Relaxed surfaces of LaSr2ZnCu2Si3 (Cmcm)

Miller indices refer to the conventional cell with roughly a = 12.3 Å, b = 7.1 Å, c = 8.7 Å. A slab's termination, or an adsorbate's site, needn't be the most stable one. Unless it was free, the lattice is the bulk crystal's, which may come from another functional.

A (312) slab (16 Cu, 8 La, 24 Si, 16 Sr and 8 Zn atoms), relaxed in LDA:
72
Lattice="11.2343 0 0 0.0331 12.3248 0 0 0 24.865" pbc="T T F"
Zn 9.867 4.084 8.022
Si 4.228 6.097 8.033
Si 4.274 2.004 8.109
Sr 6.742 8.159 8.124
Cu 9.865 8.199 8.131
Si 4.465 10.332 8.073
Cu 9.779 12.316 8.102
Sr 6.662 4.083 8.238
La 6.649 0.021 8.343
Sr 1.139 2.012 8.29
Sr 1.162 10.263 8.32
La 1.175 6.153 8.493
Cu 3.515 4.061 8.714
Zn 3.572 8.244 8.681
Si 9.196 10.255 8.664
Si 9.162 2.024 8.762
Si 9.252 6.16 8.772
Cu 3.561 12.294 8.78
Cu 7.647 2.05 10.53
Cu 7.688 6.122 10.502
Zn 7.641 10.202 10.502
Si 2.07 4.118 10.551
Si 2.011 8.189 10.587
Si 2.055 12.264 10.576
Sr 4.51 2.011 11.129
Sr 10.107 4.084 11.146
La 4.546 6.146 11.058
Sr 10.131 8.194 11.112
Sr 4.5 10.244 11.139
La 10.133 12.291 11.078
Si 6.937 0.008 11.484
Zn 1.289 2.025 11.504
Si 6.955 4.105 11.46
Cu 1.301 6.141 11.523
Si 6.947 8.106 11.512
Cu 1.312 10.249 11.514
Cu 5.52 12.283 13.342
Si 11.067 1.994 13.405
Zn 5.498 4.074 13.361
Si 11.085 6.091 13.381
Cu 5.508 8.175 13.351
Si 11.108 10.318 13.353
Sr 7.915 2.015 13.719
Sr 2.278 4.088 13.736
Sr 2.321 8.18 13.726
La 7.922 6.133 13.787
Sr 7.924 10.23 13.753
La 2.275 12.278 13.807
Si 4.718 1.981 14.314
Cu 10.375 4.049 14.335
Si 4.766 6.16 14.289
Si 4.81 10.234 14.278
Zn 10.414 8.222 14.363
Cu 10.367 12.302 14.363
Si 8.86 4.075 16.102
Cu 3.26 6.13 16.085
Si 8.803 12.263 16.093
Cu 3.273 2.038 16.151
Si 8.859 8.169 16.201
Zn 3.249 10.18 16.184
La 5.646 12.271 16.372
La 0.138 6.078 16.521
Sr 5.658 8.161 16.545
Sr 0.126 2.016 16.627
Sr 5.649 4.087 16.575
Cu 8.19 10.225 16.734
Sr 0.079 10.265 16.74
Si 2.56 0.002 16.832
Zn 8.155 2.015 16.843
Si 2.514 4.095 16.756
Cu 8.276 6.108 16.763
Si 2.356 8.092 16.792

A (011) slab (16 Cu, 8 La, 24 Si, 16 Sr and 8 Zn atoms), relaxed in LDA:
72
Lattice="11.2509 0 0 0 12.2795 0 0 0 24.8708" pbc="T T F"
Zn 4.129 6.14 7.942
Si 9.984 4.063 8.044
Si 9.984 8.216 8.044
Si 9.797 0 8.13
Cu 4.202 2.077 8.122
Cu 4.202 10.202 8.122
Sr 1.067 2.049 8.177
Sr 1.067 10.231 8.177
Sr 6.737 4.065 8.318
La 0.973 6.14 8.318
Sr 6.737 8.214 8.318
La 6.766 0 8.448
Si 3.686 0 8.707
Cu 9.123 2.07 8.732
Si 3.495 4.098 8.737
Si 3.495 8.181 8.737
Cu 9.123 10.209 8.732
Zn 9.133 6.14 8.76
Zn 2.045 0 10.479
Si 7.636 2.069 10.547
Cu 1.98 4.088 10.512
Cu 1.98 8.192 10.512
Si 7.636 10.21 10.547
Si 7.543 6.14 10.614
La 10.153 0 11.103
Sr 4.463 2.092 11.115
Sr 10.077 4.061 11.111
La 4.451 6.14 11.111
Sr 10.077 8.218 11.111
Sr 4.463 10.188 11.115
Si 1.311 6.14 11.429
Zn 6.875 0 11.547
Si 1.283 2.065 11.5
Cu 6.863 4.095 11.517
Cu 6.863 8.185 11.517
Si 1.283 10.215 11.5
Zn 11.087 6.14 13.323
Si 5.401 0 13.442
Cu 11.099 2.045 13.354
Si 5.429 4.075 13.371
Si 5.429 8.205 13.371
Cu 11.099 10.235 13.354
La 2.26 0 13.759
Sr 7.885 2.079 13.76
Sr 2.248 4.048 13.756
La 7.809 6.14 13.768
Sr 2.248 8.231 13.756
Sr 7.885 10.201 13.76
Si 10.419 0 14.256
Si 10.326 4.071 14.324
Si 10.326 8.209 14.324
Cu 4.732 2.052 14.359
Zn 4.666 6.14 14.391
Cu 4.732 10.228 14.359
Zn 8.83 0 16.111
Si 3.217 2.041 16.134
Cu 8.84 4.07 16.139
Cu 8.84 8.21 16.139
Si 3.217 10.238 16.134
Si 3.025 6.14 16.164
La 11.196 6.14 16.423
La 5.738 0 16.553
Sr 11.226 2.075 16.552
Sr 11.226 10.205 16.552
Cu 2.509 4.063 16.749
Sr 5.645 4.091 16.694
Si 8.165 6.14 16.741
Cu 2.509 8.217 16.749
Sr 5.645 8.189 16.694
Si 7.979 2.076 16.827
Si 7.979 10.203 16.827
Zn 2.582 0 16.929

A (302) slab (28 Cu, 14 La, 42 Si, 28 Sr and 14 Zn atoms), relaxed in LDA:
126
Lattice="7.1245 0 0 0 35.8547 0 0 0 24.6288" pbc="T T F"
Sr 0.073 0.505 7.751
Sr 0.041 12.342 7.837
Sr 7.052 18.432 7.751
Sr 7.084 30.269 7.837
Si 1.138 9.426 7.941
Si 5.986 27.353 7.941
Si 5.983 3.57 8.026
La 6.985 6.433 8.03
Si 5.869 15.518 7.974
Si 1.141 21.498 8.026
La 0.139 24.36 8.03
Si 1.256 33.445 7.974
Zn 1.04 15.249 8.058
Zn 6.084 33.176 8.058
Cu 1.077 3.285 8.169
Cu 6.057 9.218 8.18
Cu 6.047 21.213 8.169
Cu 1.067 27.145 8.18
Cu 4.829 1.983 9.221
Sr 3.558 10.92 9.236
Cu 2.296 19.91 9.221
Sr 3.566 28.847 9.236
Si 2.521 1.935 9.314
Sr 3.525 4.922 9.328
Zn 2.344 7.923 9.277
Cu 4.823 13.938 9.288
La 3.548 16.893 9.333
Si 4.604 19.863 9.314
Sr 3.6 22.85 9.328
Zn 4.781 25.851 9.277
Cu 2.301 31.865 9.288
La 3.577 34.821 9.333
Si 4.706 7.912 9.437
Si 2.496 13.918 9.366
Si 2.418 25.84 9.437
Si 4.629 31.846 9.366
Zn 1.188 0.526 10.725
Cu 1.212 12.486 10.74
Si 5.962 12.471 10.745
Zn 5.937 18.453 10.725
Si 1.163 30.398 10.745
Cu 5.912 30.413 10.74
Si 5.868 0.553 10.752
Si 1.146 6.462 10.815
Cu 5.894 6.482 10.836
Si 1.257 18.48 10.752
Cu 1.23 24.409 10.836
Si 5.978 24.389 10.815
Sr 0.001 3.538 10.948
La 0.002 9.522 10.937
Sr 7.117 15.484 10.936
Sr 7.123 21.465 10.948
La 7.123 27.449 10.937
Sr 0.008 33.412 10.936
La 3.562 2.139 12.314
Cu 2.357 5.121 12.339
Si 4.689 5.124 12.338
Sr 3.549 8.089 12.35
Si 2.322 11.102 12.314
Zn 4.715 11.102 12.314
Sr 3.549 14.116 12.279
Cu 2.357 17.084 12.29
Si 4.689 17.081 12.291
La 3.562 20.066 12.314
Cu 4.767 23.048 12.339
Si 2.435 23.052 12.338
Sr 3.575 26.017 12.35
Zn 2.409 29.03 12.314
Si 4.803 29.03 12.314
Sr 3.575 32.043 12.279
Si 2.435 35.008 12.291
Cu 4.767 35.012 12.29
Sr 7.123 0.74 13.68
Sr 7.117 6.72 13.693
La 0.002 12.683 13.692
Sr 0.001 18.667 13.68
Sr 0.008 24.648 13.693
La 7.123 30.61 13.692
Si 1.146 15.743 13.814
Cu 5.894 15.723 13.792
Cu 1.23 33.651 13.792
Si 5.978 33.671 13.814
Si 1.257 3.725 13.877
Zn 5.937 3.752 13.903
Cu 1.212 9.719 13.889
Si 5.962 9.734 13.884
Zn 1.188 21.679 13.903
Si 5.868 21.652 13.877
Cu 5.912 27.647 13.889
Si 1.163 27.661 13.884
Si 4.706 14.293 15.192
Si 2.418 32.22 15.192
Si 4.604 2.342 15.315
La 3.548 5.312 15.296
Si 2.496 8.287 15.262
Cu 4.823 8.267 15.341
Sr 3.525 17.283 15.301
Si 2.521 20.27 15.315
La 3.577 23.239 15.296
Cu 2.301 26.195 15.341
Si 4.629 26.214 15.262
Sr 3.6 35.21 15.301
Cu 2.296 2.295 15.408
Sr 3.558 11.285 15.392
Zn 2.344 14.282 15.352
Cu 4.829 20.222 15.408
Sr 3.566 29.212 15.392
Zn 4.781 32.209 15.352
Cu 6.057 12.987 16.449
Cu 1.067 30.915 16.449
Cu 6.047 0.992 16.459
Cu 1.077 18.92 16.459
Si 1.141 0.707 16.603
Zn 1.04 6.956 16.571
La 6.985 15.772 16.599
Si 5.983 18.635 16.603
Zn 6.084 24.883 16.571
La 0.139 33.699 16.599
Si 5.869 6.687 16.654
Si 1.138 12.779 16.688
Si 1.256 24.614 16.654
Si 5.986 30.706 16.688
Sr 0.041 9.863 16.792
Sr 7.084 27.791 16.792
Sr 7.052 3.773 16.877
Sr 0.073 21.7 16.877

A (001) slab (16 Cu, 8 La, 24 Si, 16 Sr and 8 Zn atoms), relaxed in LDA:
72
Lattice="7.0983 0 0 -0.0524 12.3248 0 0 0 33.0554" pbc="T T F"
Sr -0.012 8.184 8.139
Sr 0.072 4.093 8.16
La 7.078 0.042 8.299
Zn 4.641 4.098 9.946
Si 5.825 10.279 9.912
Si 2.405 0.063 9.984
Si 5.892 2.029 10.029
Cu 1.188 2.056 10.048
Cu 1.176 6.158 10.041
Si 5.877 6.176 9.998
Cu 4.695 8.211 10.024
Zn 1.259 10.25 9.979
Cu 4.653 12.321 9.995
Si 2.384 8.15 10.102
Si 2.285 4.1 10.167
La 3.53 6.156 12.133
La 0.022 0.002 12.197
Sr 3.529 2.029 12.18
Sr 7.062 4.13 12.221
Sr 7.029 8.207 12.181
Sr 3.567 10.296 12.155
Cu 2.376 0.002 14.34
Zn 5.894 2.074 14.349
Cu 2.338 4.109 14.338
Cu 5.89 6.17 14.347
Zn 2.321 8.241 14.323
Si 1.105 10.336 14.349
Cu 5.875 10.269 14.333
Si 1.2 2.035 14.355
Si 4.673 4.174 14.372
Si 1.152 6.135 14.362
Si 4.73 8.203 14.354
Si 4.688 12.286 14.351
Sr 3.513 2.039 16.522
Sr 0.01 4.123 16.534
La 3.517 6.165 16.51
Sr 7.039 8.206 16.533
Sr 3.53 10.282 16.522
La -0.046 12.322 16.545
Si 2.371 0.027 18.694
Si 5.948 1.988 18.683
Cu 1.185 2.053 18.717
Si 2.323 4.127 18.7
Zn 4.727 4.089 18.706
Cu 1.147 6.16 18.716
Si 5.881 6.201 18.705
Si 2.365 8.151 18.706
Cu 4.693 8.218 18.722
Zn 1.149 10.246 18.732
Si 5.839 10.284 18.702
Cu 4.679 12.318 18.709
Sr 3.56 2.032 20.834
La 7.091 0.007 20.923
Sr -0.006 4.133 20.875
La 3.501 6.16 20.858
Sr 7.002 8.191 20.901
Sr 3.54 10.28 20.875
Si 1.238 2.063 22.888
Cu 2.347 0.005 23.015
Cu 2.335 4.106 23.007
Si 4.73 4.133 23.027
Si 1.086 10.337 22.953
Cu 5.874 10.277 23.032
Zn 5.98 2.065 23.109
Si 1.118 6.099 23.071
Cu 5.915 6.167 23.06
Zn 2.211 8.237 23.076
Si 4.744 8.209 23.143
Si 4.692 12.311 23.057
La 3.543 6.12 24.757
Sr 3.451 2.07 24.896
Sr 3.482 10.303 24.916
